Relaxed structures from a DFT study of these cases:
- tetrakis(dimethylamido)hafnium adsorbed on a full inhibitor layer of hexamethyldisilazane (bound by SiMe3(NHSiMe3) + H* → SiC3H9* + SiC3H11N; 2.5 per nm²) on amorphous HfO2 with 6.7 OH per nm²
- the reaction Hf(NMe2)4 → HfC8H24N4(H)* (in which the surface's O-H bond parts, with what it took from the surface in brackets; Hf(NMe2)4 = tetrakis(dimethylamido)hafnium) at a full inhibitor layer of hexamethyldisilazane (bound by SiMe3(NHSiMe3) + H* → SiC3H9* + SiC3H11N; 2.5 per nm²) on amorphous HfO2 with 6.7 OH per nm²
- the reaction O-H* + Hf(NMe2)4 → O-Hf(NMe2)3* + HNMe2 (Hf(NMe2)4 = tetrakis(dimethylamido)hafnium) at a full inhibitor layer of hexamethyldisilazane (bound by SiMe3(NHSiMe3) + H* → SiC3H9* + SiC3H11N; 2.5 per nm²) on amorphous HfO2 with 6.7 OH per nm²
- the reaction O-[C3H9Si]* + Hf(NMe2)4 → O-Hf(NMe2)3* + [C3H9Si]NMe2 (Hf(NMe2)4 = tetrakis(dimethylamido)hafnium) at a full inhibitor layer of hexamethyldisilazane (bound by SiMe3(NHSiMe3) + H* → SiC3H9* + SiC3H11N; 2.5 per nm²) on amorphous HfO2 with 6.7 OH per nm²
- tetrakis(dimethylamido)hafnium adsorbed on a full inhibitor layer of hexamethyldisilazane (bound by SiMe3(NHSiMe3) + H* → SiC3H9* + SiC3H11N; 2.5 per nm²), less one molecule per cell, on amorphous HfO2 with 6.7 OH per nm²
- the reaction O-H* + Hf(NMe2)4 → O-Hf(NMe2)3* + HNMe2 (Hf(NMe2)4 = tetrakis(dimethylamido)hafnium) at a full inhibitor layer of hexamethyldisilazane (bound by SiMe3(NHSiMe3) + H* → SiC3H9* + SiC3H11N; 2.5 per nm²), less one molecule per cell, on amorphous HfO2 with 6.7 OH per nm²
- the reaction Hf(NMe2)4 → HfC8H24N4(H)* (in which the surface's O-H bond parts, with what it took from the surface in brackets; Hf(NMe2)4 = tetrakis(dimethylamido)hafnium) at a full inhibitor layer of hexamethyldisilazane (bound by SiMe3(NHSiMe3) + H* → SiC3H9* + SiC3H11N; 2.5 per nm²), less one molecule per cell, on amorphous HfO2 with 6.7 OH per nm²
- the reaction O-[C3H9Si]* + Hf(NMe2)4 → O-Hf(NMe2)3* + [C3H9Si]NMe2 (Hf(NMe2)4 = tetrakis(dimethylamido)hafnium) at a full inhibitor layer of hexamethyldisilazane (bound by SiMe3(NHSiMe3) + H* → SiC3H9* + SiC3H11N; 2.5 per nm²), less one molecule per cell, on amorphous HfO2 with 6.7 OH per nm²

They can include metastable forms and reference structures, such as a clean host or a free molecule. Learned potentials proposed many of the starting structures, and made any amorphous part.

A slab (C6H30Hf28O63Si2), relaxed in r2SCAN+rVV10 with the first 49 atoms held:
129
Lattice="11.0452 0 0 -0.3012 10.8186 0 0 0 30" pbc="T T F"
H 3.936 6.808 6
O 4.147 7.473 6.655
H 0.503 1.544 7.021
H 2.618 3.776 7.005
O 1.034 0.885 7.479
O 1.971 3.436 7.627
H 6.892 8.544 7.691
O 1.544 9.102 7.87
O 9.528 8.735 8.066
Hf 3.057 7.979 8.209
H 4.377 10.627 8.22
O 2.018 6.307 8.3
O 4.565 9.685 8.312
O 6.901 8.257 8.61
Hf -0.088 9.996 8.559
O 10.165 4.413 8.75
Hf 2.333 1.742 8.914
O 4.261 1.958 8.916
Hf 1.026 4.792 8.981
H 6.879 6.044 8.958
O 9.872 0.572 9.287
O 6.962 5.309 9.578
O 7.571 2.533 9.751
Hf 8.725 8.243 9.782
O 1.72 0.124 9.932
Hf 5.617 9.168 10.042
O 1.548 3.061 10.13
Hf 8.717 4.309 10.109
O 3.958 7.954 10.117
Hf 5.618 2.347 10.356
O 9.403 6.454 10.389
O 10.53 9.066 10.431
O 5.564 0.263 10.567
Hf 8.797 1.012 10.78
O 7.66 9.826 10.836
O 0.983 5.385 10.872
O 5.046 4.194 10.951
O 6.887 7.56 10.973
O 9.74 2.813 11.216
Hf 6.206 5.764 11.69
O 1.466 8.172 11.661
Hf 0.733 10.249 11.7
Hf -0.152 6.857 11.828
Hf 0.517 3.438 11.92
O 7.726 4.499 11.956
O 4.279 2.079 12.061
O 6.846 1.814 12.203
Hf 3.387 7.977 12.179
O 5.192 9.052 12.168
O 9.959 0.169 12.264
O 0.986 1.483 12.342
O 4.178 6.115 12.343
O 2.791 10.179 12.546
Hf 5.162 0.299 12.63
O 10.294 5.041 12.596
Hf 7.388 8.703 12.741
Hf 4.039 3.982 12.795
O 9.406 8.097 12.786
O 2.087 3.916 13.156
O 6.746 6.891 13.47
O 6.698 10.465 13.483
Hf 7.49 3.136 13.602
O 5.796 4.279 13.607
O 0.447 9.909 13.73
O 0.378 6.884 13.921
Hf 10.792 1.069 13.992
O -0.065 3.162 14.219
O 3.005 8.109 14.24
O 8.866 1.736 14.264
O 4.444 0.11 14.522
Hf 10.222 5.163 14.58
Hf 10.15 8.603 14.749
O 8.281 4.702 14.812
O 7.949 8.775 14.83
Hf 2.249 10.08 14.754
H 5.795 4.88 14.931
Hf 7.912 0.142 15.139
O 1.573 1.235 15.071
O 6.562 1.88 15.069
O 3.912 2.857 15.131
Hf 1.861 3.341 15.143
O 3.198 5.212 15.058
Hf 7.413 6.705 15.371
Hf 1.915 6.811 15.382
O 9.631 10.529 15.399
O 9.451 6.848 15.627
O 0.747 5.059 15.808
O 5.873 5.321 15.855
O 0.988 8.628 15.869
Hf 4.907 1.359 16.027
O 3.107 10.702 16.694
O 6.228 10.734 16.69
Hf 4.181 4.713 16.823
O 6.57 7.728 16.889
H 6.117 9.801 16.959
H 10.305 3.036 17.224
O 2.409 3.534 17.218
O 2.988 6.515 17.166
H 0.099 1.479 17.368
H 5.933 7.248 17.434
H 2.503 10.751 17.44
O 5.037 2.815 17.555
C 10.902 2.408 17.893
H 7.657 4.12 17.902
H 3.093 6.977 18
H 8.219 5.777 18.144
H 5.6 2.853 18.331
Si 1.39 3.29 18.503
O 4.974 5.465 18.514
H 0.437 5.568 18.589
H 10.261 2.148 18.74
C 7.808 4.9 18.654
H 2.567 1.248 19.316
H 8.579 4.552 19.348
C 0.944 4.912 19.301
Si 6.225 5.348 19.56
C 2.29 2.217 19.739
H 1.839 5.424 19.663
H 6.695 7.768 19.725
H 3.212 2.703 20.068
H 0.283 4.757 20.157
H 5.802 3.006 20.427
C 6.469 6.974 20.441
H 1.677 2.03 20.624
C 5.842 4.022 20.833
H 5.576 7.264 21
H 7.302 6.919 21.147
H 4.875 4.216 21.304
H 6.597 4.014 21.623

A slab (C6H30Hf28O63Si2), relaxed in r2SCAN+rVV10 with the first 49 atoms held:
129
Lattice="11.0452 0 0 -0.3012 10.8186 0 0 0 30" pbc="T T F"
H 3.936 6.808 6
O 4.147 7.473 6.655
H 0.503 1.544 7.021
H 2.618 3.776 7.005
O 1.034 0.885 7.479
O 1.971 3.436 7.627
H 6.892 8.544 7.691
O 1.544 9.102 7.87
O 9.528 8.735 8.066
Hf 3.057 7.979 8.209
H 4.377 10.627 8.22
O 2.018 6.307 8.3
O 4.565 9.685 8.312
O 6.901 8.257 8.61
Hf -0.088 9.996 8.559
O 10.165 4.413 8.75
Hf 2.333 1.742 8.914
O 4.261 1.958 8.916
Hf 1.026 4.792 8.981
H 6.879 6.044 8.958
O 9.872 0.572 9.287
O 6.962 5.309 9.578
O 7.571 2.533 9.751
Hf 8.725 8.243 9.782
O 1.72 0.124 9.932
Hf 5.617 9.168 10.042
O 1.548 3.061 10.13
Hf 8.717 4.309 10.109
O 3.958 7.954 10.117
Hf 5.618 2.347 10.356
O 9.403 6.454 10.389
O 10.53 9.066 10.431
O 5.564 0.263 10.567
Hf 8.797 1.012 10.78
O 7.66 9.826 10.836
O 0.983 5.385 10.872
O 5.046 4.194 10.951
O 6.887 7.56 10.973
O 9.74 2.813 11.216
Hf 6.206 5.764 11.69
O 1.466 8.172 11.661
Hf 0.733 10.249 11.7
Hf -0.152 6.857 11.828
Hf 0.517 3.438 11.92
O 7.726 4.499 11.956
O 4.279 2.079 12.061
O 6.846 1.814 12.203
Hf 3.387 7.977 12.179
O 5.192 9.052 12.168
O 9.966 0.175 12.261
O 0.995 1.491 12.349
O 4.181 6.121 12.348
Hf 5.163 0.299 12.628
O 10.291 5.044 12.601
O 2.786 10.185 12.55
Hf 7.388 8.704 12.741
Hf 4.043 3.959 12.819
O 9.409 8.103 12.789
O 2.077 3.98 13.153
O 6.754 6.895 13.472
O 6.703 10.47 13.48
Hf 7.494 3.149 13.592
O 5.811 4.307 13.606
O 0.446 9.914 13.732
O 0.379 6.886 13.925
Hf 10.789 1.072 13.994
O -0.059 3.164 14.215
O 3 8.111 14.242
O 8.863 1.743 14.271
O 4.466 0.07 14.526
Hf 10.23 5.163 14.586
Hf 10.147 8.612 14.749
O 8.29 4.706 14.822
O 7.949 8.78 14.832
Hf 2.25 10.083 14.754
O 3.887 2.813 14.916
H 5.797 4.888 14.936
O 6.55 1.9 15.047
Hf 7.902 0.152 15.14
O 1.561 1.237 15.081
Hf 1.871 3.342 15.119
O 3.217 5.232 15.106
Hf 7.424 6.715 15.374
Hf 1.906 6.822 15.38
O 9.623 10.536 15.4
O 9.462 6.854 15.63
O 0.762 5.05 15.816
O 5.881 5.333 15.863
O 0.989 8.638 15.869
Hf 4.867 1.414 15.966
O 3.1 10.76 16.689
O 6.209 10.804 16.691
Hf 4.192 4.82 16.868
O 6.608 7.725 16.909
H 6.078 9.887 16.994
O 2.522 3.471 17.181
O 2.948 6.569 17.196
H 0.062 1.564 17.33
H 10.386 3.19 17.329
H 2.785 0.042 17.419
O 5.112 2.921 17.474
H 5.992 7.25 17.481
C 10.965 2.475 17.92
H 5.99 3.024 17.855
H 7.723 4.227 17.971
H 3.044 7.072 18.008
H 8.237 5.883 18.264
Si 1.545 3.194 18.502
O 5 5.601 18.528
C 7.822 4.993 18.747
H 10.355 2.207 18.789
H 0.784 5.528 18.775
H 2.327 0.944 19.268
C 1.274 4.793 19.417
H 8.571 4.64 19.461
C 2.401 1.973 19.628
Si 6.208 5.418 19.618
H 3.461 2.216 19.731
H 2.221 5.217 19.763
H 6.709 7.823 19.856
H 5.715 3.071 20.312
H 0.644 4.628 20.295
C 6.433 7.02 20.544
H 1.954 1.991 20.625
C 5.767 4.043 20.809
H 5.511 7.313 21.053
H 4.793 4.227 21.269
H 7.219 6.946 21.3
H 6.504 3.963 21.613

A slab (C6H30Hf28O63Si2), relaxed in r2SCAN+rVV10 with the first 49 atoms held:
129
Lattice="11.0452 0 0 -0.3012 10.8186 0 0 0 30" pbc="T T F"
H 3.936 6.808 6
O 4.147 7.473 6.655
H 0.503 1.544 7.021
H 2.618 3.776 7.005
O 1.034 0.885 7.479
O 1.971 3.436 7.627
H 6.892 8.544 7.691
O 1.544 9.102 7.87
O 9.528 8.735 8.066
Hf 3.057 7.979 8.209
H 4.377 10.627 8.22
O 2.018 6.307 8.3
O 4.565 9.685 8.312
O 6.901 8.257 8.61
Hf -0.088 9.996 8.559
O 10.165 4.413 8.75
Hf 2.333 1.742 8.914
O 4.261 1.958 8.916
Hf 1.026 4.792 8.981
H 6.879 6.044 8.958
O 9.872 0.572 9.287
O 6.962 5.309 9.578
O 7.571 2.533 9.751
Hf 8.725 8.243 9.782
O 1.72 0.124 9.932
Hf 5.617 9.168 10.042
O 1.548 3.061 10.13
Hf 8.717 4.309 10.109
O 3.958 7.954 10.117
Hf 5.618 2.347 10.356
O 9.403 6.454 10.389
O 10.53 9.066 10.431
O 5.564 0.263 10.567
Hf 8.797 1.012 10.78
O 7.66 9.826 10.836
O 0.983 5.385 10.872
O 5.046 4.194 10.951
O 6.887 7.56 10.973
O 9.74 2.813 11.216
Hf 6.206 5.764 11.69
O 1.466 8.172 11.661
Hf 0.733 10.249 11.7
Hf -0.152 6.857 11.828
Hf 0.517 3.438 11.92
O 7.726 4.499 11.956
O 4.279 2.079 12.061
O 6.846 1.814 12.203
Hf 3.387 7.977 12.179
O 5.192 9.052 12.168
O 9.968 0.174 12.261
O 0.995 1.491 12.349
O 4.181 6.121 12.348
Hf 5.162 0.299 12.628
O 10.291 5.044 12.601
O 2.788 10.185 12.55
Hf 7.388 8.704 12.741
Hf 4.044 3.96 12.818
O 9.408 8.102 12.789
O 2.078 3.98 13.153
O 6.753 6.896 13.472
O 6.702 10.469 13.48
Hf 7.494 3.147 13.593
O 5.81 4.306 13.607
O 0.447 9.913 13.732
O 0.378 6.888 13.925
Hf 10.789 1.071 13.995
O -0.059 3.163 14.215
O 3 8.112 14.242
O 8.864 1.741 14.268
O 4.466 0.073 14.526
Hf 10.228 5.163 14.585
Hf 10.147 8.611 14.749
O 8.29 4.704 14.823
O 7.95 8.781 14.832
Hf 2.25 10.084 14.756
O 3.888 2.815 14.927
H 5.796 4.884 14.939
O 6.552 1.899 15.05
Hf 7.904 0.15 15.14
O 1.562 1.236 15.082
Hf 1.871 3.342 15.119
O 3.217 5.232 15.106
Hf 7.421 6.712 15.374
Hf 1.904 6.822 15.38
O 9.625 10.536 15.402
O 9.459 6.853 15.629
O 0.761 5.053 15.812
O 5.88 5.329 15.865
O 0.989 8.637 15.872
Hf 4.871 1.412 15.968
O 3.106 10.753 16.688
O 6.211 10.798 16.69
Hf 4.186 4.816 16.868
O 6.599 7.727 16.902
H 6.08 9.879 16.988
O 2.506 3.476 17.182
O 2.941 6.563 17.2
H -0.018 1.62 17.325
H 10.367 3.272 17.319
H 2.801 0.028 17.427
O 5.093 2.914 17.487
H 5.985 7.252 17.477
C 10.918 2.538 17.912
H 5.952 3.016 17.907
H 7.688 4.293 17.919
H 3.045 7.068 18.009
H 8.303 5.883 18.345
Si 1.523 3.194 18.497
O 5.003 5.607 18.521
H 10.298 2.293 18.779
C 7.82 4.99 18.754
H 0.795 5.529 18.839
H 2.206 0.898 19.206
H 8.53 4.537 19.451
C 1.299 4.777 19.45
C 2.346 1.914 19.583
Si 6.209 5.453 19.616
H 3.419 2.102 19.661
H 2.262 5.186 19.77
H 6.678 7.873 19.776
H 0.7 4.602 20.348
H 5.661 3.138 20.387
C 6.449 7.08 20.493
H 1.928 1.935 20.592
C 5.751 4.123 20.85
H 5.55 7.371 21.041
H 7.271 7.034 21.21
H 4.789 4.351 21.316
H 6.495 4.046 21.647

A slab (C14H54Hf29N4O63Si2), relaxed in r2SCAN+rVV10 with the first 49 atoms held:
166
Lattice="11.0452 0 0 -0.3012 10.8186 0 0 0 32.5" pbc="T T F"
H 3.936 6.808 6
O 4.147 7.473 6.655
H 0.503 1.544 7.021
H 2.618 3.776 7.005
O 1.034 0.885 7.479
O 1.971 3.436 7.627
H 6.892 8.544 7.691
O 1.544 9.102 7.869
O 9.528 8.735 8.066
Hf 3.057 7.979 8.209
H 4.377 10.627 8.22
O 2.018 6.307 8.3
O 4.565 9.685 8.312
O 6.901 8.257 8.61
Hf -0.088 9.996 8.559
O 10.165 4.413 8.75
Hf 2.333 1.742 8.914
O 4.261 1.958 8.916
Hf 1.026 4.792 8.981
H 6.879 6.044 8.958
O 9.872 0.572 9.287
O 6.962 5.309 9.578
O 7.571 2.533 9.751
Hf 8.725 8.243 9.782
O 1.72 0.124 9.932
Hf 5.617 9.168 10.042
O 1.548 3.061 10.13
Hf 8.717 4.309 10.109
O 3.958 7.954 10.117
Hf 5.618 2.347 10.356
O 9.403 6.454 10.389
O 10.53 9.066 10.431
O 5.564 0.263 10.567
Hf 8.797 1.012 10.78
O 7.66 9.826 10.836
O 0.983 5.385 10.872
O 5.046 4.194 10.951
O 6.887 7.56 10.973
O 9.74 2.813 11.216
Hf 6.206 5.764 11.69
O 1.466 8.172 11.661
Hf 0.733 10.249 11.7
Hf -0.152 6.857 11.828
Hf 0.517 3.438 11.92
O 7.726 4.499 11.956
O 4.279 2.079 12.061
O 6.846 1.814 12.203
Hf 3.387 7.977 12.179
O 5.192 9.052 12.168
O 9.941 0.165 12.259
O 0.978 1.468 12.322
O 4.183 6.116 12.339
Hf 5.186 0.305 12.646
O 10.271 5.038 12.57
O 2.786 10.183 12.566
Hf 4.054 3.993 12.806
O 9.399 8.104 12.809
Hf 7.385 8.695 12.754
O 2.103 3.88 13.133
O 6.757 6.873 13.49
O 6.711 10.45 13.497
Hf 7.478 3.134 13.603
O 5.792 4.291 13.661
O 0.438 9.889 13.719
O 0.382 6.855 13.894
Hf 10.755 1.058 13.962
O -0.071 3.15 14.148
O 3.03 8.089 14.236
O 8.858 1.762 14.318
Hf 10.211 5.137 14.547
O 4.484 0.018 14.551
Hf 2.244 10.067 14.738
O 8.254 4.719 14.836
Hf 10.148 8.608 14.769
O 7.908 8.733 14.883
O 1.541 1.209 15.044
O 6.517 1.855 14.978
H 5.764 4.965 15.033
O 3.216 5.163 15.003
Hf 1.847 3.287 15.103
Hf 7.899 0.126 15.191
O 3.902 2.807 15.196
Hf 1.918 6.759 15.321
Hf 7.449 6.693 15.391
O 9.624 10.522 15.354
O 9.464 6.818 15.575
O 0.747 5.018 15.745
O 1.005 8.594 15.829
Hf 4.964 1.3 16.032
O 5.832 5.412 15.955
H 10.76 2.157 16.724
O 3.033 10.802 16.695
Hf 4.102 4.604 16.818
O 6.425 10.759 16.828
O 2.851 6.368 17.136
O 2.329 3.473 17.188
H 2.653 0.261 17.317
H 10.016 3.668 17.296
O 6.912 7.619 17.252
H 4.559 8.44 17.253
O 5.003 2.753 17.552
C 10.62 2.809 17.592
H 10.713 7.509 17.615
H 0.177 9.79 17.642
H 6.266 7.053 17.698
H 7.336 1.977 17.928
H 2.754 6.633 18.051
H 10.346 0.177 18.186
H 9.177 6.901 18.24
H 3.1 8.71 18.209
N 9.325 9.017 18.168
H 4.708 10.482 18.23
H 10.036 2.215 18.295
H 5.556 2.79 18.337
C 9.915 7.697 18.343
C 4.185 8.568 18.266
C 10.403 9.984 18.347
Si 1.2 3.278 18.384
Hf 7.327 9.55 18.53
O 4.533 5.21 18.68
H 7.313 4.444 18.779
H 0.656 5.645 18.77
H 4.408 7.673 18.849
N 4.829 9.726 18.896
H 1.553 0.894 18.953
C 7.629 1.907 18.975
H 8.384 2.678 19.157
N 8.117 0.596 19.308
H 10.381 7.613 19.337
C 1.778 1.848 19.436
C 1.012 4.826 19.399
H 7.365 6.077 19.409
H -0.22 9.921 19.365
H 2.854 1.906 19.606
H 6.778 2.195 19.621
C 7.117 5.047 19.669
H 2.996 10.223 19.834
H 1.959 5.122 19.858
Si 5.303 5.015 20.105
C 4.055 10.1 20.089
H 0.281 4.677 20.199
H 9.819 1.373 20.294
H 8.702 7.224 20.349
H 1.284 1.825 20.411
H 4.799 2.544 20.36
H 4.725 0.217 20.505
C 8.953 0.722 20.491
H 7.799 4.731 20.461
N 7.296 8.801 20.496
H 4.14 9.322 20.843
H 9.032 10.573 20.815
H 5.363 7.337 20.907
C 4.768 3.442 20.978
C 8.218 7.852 21.087
H 8.405 1.176 21.33
H 3.741 3.549 21.339
C 4.894 6.417 21.262
H 3.814 6.571 21.338
H 6.211 10.44 21.269
C 6.689 9.522 21.602
H 9.01 8.366 21.661
H 5.405 3.262 21.849
H 7.704 7.185 21.798
H 5.952 8.919 22.152
H 5.271 6.219 22.269
H 7.456 9.809 22.337

A slab (C12H47Hf29N3O63Si2), relaxed in r2SCAN+rVV10 with the first 49 atoms held:
156
Lattice="11.0452 0 0 -0.3012 10.8186 0 0 0 32.5" pbc="T T F"
H 3.936 6.808 6
O 4.147 7.473 6.655
H 0.503 1.544 7.021
H 2.618 3.776 7.005
O 1.034 0.885 7.479
O 1.971 3.436 7.627
H 6.892 8.544 7.691
O 1.544 9.102 7.869
O 9.528 8.735 8.066
Hf 3.057 7.979 8.209
H 4.377 10.627 8.22
O 2.018 6.307 8.3
O 4.565 9.685 8.312
O 6.901 8.257 8.61
Hf -0.088 9.996 8.559
O 10.165 4.413 8.75
Hf 2.333 1.742 8.914
O 4.261 1.958 8.916
Hf 1.026 4.792 8.981
H 6.879 6.044 8.958
O 9.872 0.572 9.287
O 6.962 5.309 9.578
O 7.571 2.533 9.751
Hf 8.725 8.243 9.782
O 1.72 0.124 9.932
Hf 5.617 9.168 10.042
O 1.548 3.061 10.13
Hf 8.717 4.309 10.109
O 3.958 7.954 10.117
Hf 5.618 2.347 10.356
O 9.403 6.454 10.389
O 10.53 9.066 10.431
O 5.564 0.263 10.567
Hf 8.797 1.012 10.78
O 7.66 9.826 10.836
O 0.983 5.385 10.872
O 5.046 4.194 10.951
O 6.887 7.56 10.973
O 9.74 2.813 11.216
Hf 6.206 5.764 11.69
O 1.466 8.172 11.661
Hf 0.733 10.249 11.7
Hf -0.152 6.857 11.828
Hf 0.517 3.438 11.92
O 7.726 4.499 11.956
O 4.279 2.079 12.061
O 6.846 1.814 12.203
Hf 3.387 7.977 12.179
O 5.192 9.052 12.168
O 9.964 0.176 12.257
O 0.997 1.486 12.337
O 4.187 6.12 12.351
Hf 5.176 0.302 12.638
O 10.277 5.042 12.587
O 2.787 10.188 12.565
Hf 7.386 8.694 12.746
Hf 4.057 3.959 12.824
O 9.402 8.108 12.803
O 2.093 3.972 13.144
O 6.758 6.878 13.484
O 6.72 10.461 13.455
Hf 7.478 3.157 13.587
O 5.799 4.317 13.656
O 0.441 9.901 13.726
O 0.375 6.871 13.912
Hf 10.785 1.072 13.977
O -0.046 3.164 14.18
O 3.013 8.089 14.234
O 8.875 1.789 14.279
O 4.506 0.003 14.545
Hf 10.225 5.154 14.569
Hf 2.253 10.074 14.749
O 8.265 4.729 14.834
Hf 10.141 8.612 14.763
O 7.912 8.75 14.869
O 6.517 1.869 14.96
O 3.879 2.753 14.965
Hf 7.905 0.178 15.12
O 1.552 1.216 15.063
Hf 1.868 3.32 15.108
H 5.747 4.929 15.08
O 3.213 5.175 15.134
Hf 7.436 6.69 15.375
Hf 1.914 6.792 15.354
O 9.614 10.537 15.365
O 9.457 6.836 15.603
O 0.752 5.045 15.79
O 1 8.613 15.841
Hf 4.904 1.375 15.97
O 5.835 5.393 15.986
O 3.1 10.766 16.676
O 6.458 10.807 16.778
H 10.768 1.81 16.912
Hf 4.105 4.759 16.956
O 6.749 7.664 17.115
O 2.418 3.445 17.19
H 10.169 3.468 17.191
O 2.921 6.56 17.18
H 2.817 0.054 17.433
O 5.084 2.878 17.465
C 10.692 2.622 17.642
H 6.149 7.143 17.666
H 0.049 9.326 17.688
H 4.344 8.863 17.941
H 2.936 7.032 18.017
H 5.834 2.951 18.063
H 10.272 7.053 18.056
H 10.101 10.689 18.232
N 9.143 8.821 18.344
Hf 7.209 9.596 18.255
H 10.057 2.239 18.449
Si 1.303 3.086 18.383
C 10.341 9.642 18.419
H 8.614 6.797 18.61
C 9.479 7.456 18.704
H 1.552 0.672 18.844
O 4.578 5.323 18.807
H 0.605 5.379 18.856
C 4.365 8.86 19.035
H 6.23 1.164 19.052
C 1.926 1.587 19.314
H 3.016 1.551 19.351
H 7.516 2.361 19.355
C 1.072 4.588 19.449
H 3.886 7.931 19.382
H -0.228 9.577 19.412
H 3.722 9.692 19.374
N 8.086 0.311 19.528
N 5.715 8.995 19.534
C 7.117 1.371 19.659
H 9.842 7.387 19.743
H 2.018 4.974 19.829
H 7.368 4.965 20.057
H 4.982 2.628 20.232
H 1.559 1.569 20.343
H 0.422 4.377 20.303
H 6.874 6.638 20.338
Si 4.919 5.137 20.403
H 9.713 1.275 20.504
C 9.053 0.395 20.595
H 9.38 10.327 20.625
H 6.773 1.477 20.697
C 6.708 5.604 20.651
C 4.605 3.37 20.933
H 3.532 3.198 21.046
C 5.756 9.175 20.969
H 3.565 7.141 21.213
H 6.778 9.367 21.3
H 5.132 10.027 21.289
C 3.808 6.134 21.545
H 5.398 8.292 21.511
H 8.553 0.484 21.574
H 7.013 5.512 21.697
H 2.868 5.609 21.726
H 5.067 3.174 21.905
H 4.308 6.23 22.515

A slab (C6H30Hf28O63Si2), relaxed in r2SCAN+rVV10 with the first 49 atoms held:
129
Lattice="11.0452 0 0 -0.3012 10.8186 0 0 0 30" pbc="T T F"
H 3.936 6.808 6
O 4.147 7.473 6.655
H 0.503 1.544 7.021
H 2.618 3.776 7.005
O 1.034 0.885 7.479
O 1.971 3.436 7.627
H 6.892 8.544 7.691
O 1.544 9.102 7.87
O 9.528 8.735 8.066
Hf 3.057 7.979 8.209
H 4.377 10.627 8.22
O 2.018 6.307 8.3
O 4.565 9.685 8.312
O 6.901 8.257 8.61
Hf -0.088 9.996 8.559
O 10.165 4.413 8.75
Hf 2.333 1.742 8.914
O 4.261 1.958 8.916
Hf 1.026 4.792 8.981
H 6.879 6.044 8.958
O 9.872 0.572 9.287
O 6.962 5.309 9.578
O 7.571 2.533 9.751
Hf 8.725 8.243 9.782
O 1.72 0.124 9.932
Hf 5.617 9.168 10.042
O 1.548 3.061 10.13
Hf 8.717 4.309 10.109
O 3.958 7.954 10.117
Hf 5.618 2.347 10.356
O 9.403 6.454 10.389
O 10.53 9.066 10.431
O 5.564 0.263 10.567
Hf 8.797 1.012 10.78
O 7.66 9.826 10.836
O 0.983 5.385 10.872
O 5.046 4.194 10.951
O 6.887 7.56 10.973
O 9.74 2.813 11.216
Hf 6.206 5.764 11.69
O 1.466 8.172 11.661
Hf 0.733 10.249 11.7
Hf -0.152 6.857 11.828
Hf 0.517 3.438 11.92
O 7.726 4.499 11.956
O 4.279 2.079 12.061
O 6.846 1.814 12.203
Hf 3.387 7.977 12.179
O 5.192 9.052 12.168
O 9.967 0.177 12.261
O 4.181 6.122 12.35
O 0.997 1.492 12.35
Hf 5.16 0.298 12.631
O 10.288 5.043 12.598
O 2.787 10.188 12.551
Hf 7.385 8.702 12.742
Hf 4.046 3.955 12.824
O 9.407 8.104 12.79
O 2.077 3.994 13.154
O 6.751 6.895 13.472
O 6.704 10.469 13.478
Hf 7.489 3.15 13.592
O 5.809 4.311 13.62
O 0.446 9.913 13.731
O 0.378 6.884 13.919
Hf 10.788 1.071 13.994
O -0.056 3.163 14.213
O 3.001 8.109 14.238
O 8.862 1.747 14.277
O 4.471 0.055 14.532
Hf 10.23 5.161 14.582
Hf 10.146 8.613 14.748
O 8.289 4.708 14.827
O 7.942 8.776 14.837
Hf 2.249 10.084 14.756
O 3.877 2.794 14.887
O 6.544 1.895 15.038
H 5.788 4.892 14.977
Hf 7.899 0.152 15.139
O 1.561 1.233 15.081
Hf 1.875 3.343 15.116
O 3.219 5.224 15.129
Hf 7.434 6.709 15.372
Hf 1.906 6.82 15.368
O 9.619 10.534 15.397
O 9.468 6.852 15.624
O 0.758 5.048 15.813
O 5.876 5.346 15.896
O 0.99 8.637 15.866
Hf 4.863 1.42 15.961
O 3.095 10.764 16.695
O 6.211 10.813 16.697
Hf 4.181 4.844 16.907
O 6.67 7.694 16.952
H 6.079 9.902 17.012
H 10.474 2.847 17.228
O 2.518 3.489 17.18
O 2.946 6.614 17.186
H 2.768 0.049 17.415
H 0.278 1.311 17.443
O 5.096 2.931 17.456
H 6.112 7.175 17.543
C 0.031 2.259 17.928
H 5.928 3.048 17.923
H 2.987 7.162 17.972
Si 1.543 3.199 18.498
H 0.47 5.42 18.557
O 4.904 5.517 18.637
H 10.437 2.037 18.788
H 4.38 8.513 19.166
H 2.78 1.198 19.345
C 1.031 4.815 19.272
H 7.286 7.375 19.528
H 1.899 5.394 19.595
C 2.526 2.192 19.723
H 3.466 2.697 19.957
H 3.037 7.717 20.016
C 4.118 7.895 20.031
Si 5.106 6.297 20.059
H 0.403 4.644 20.15
H 7.519 5.789 20.265
C 6.912 6.698 20.3
H 1.974 2.058 20.656
H 4.32 8.495 20.923
H 7.081 7.169 21.272
H 3.458 4.958 21.363
H 5.082 4.288 21.508
C 4.513 5.22 21.465
H 4.637 5.726 22.426
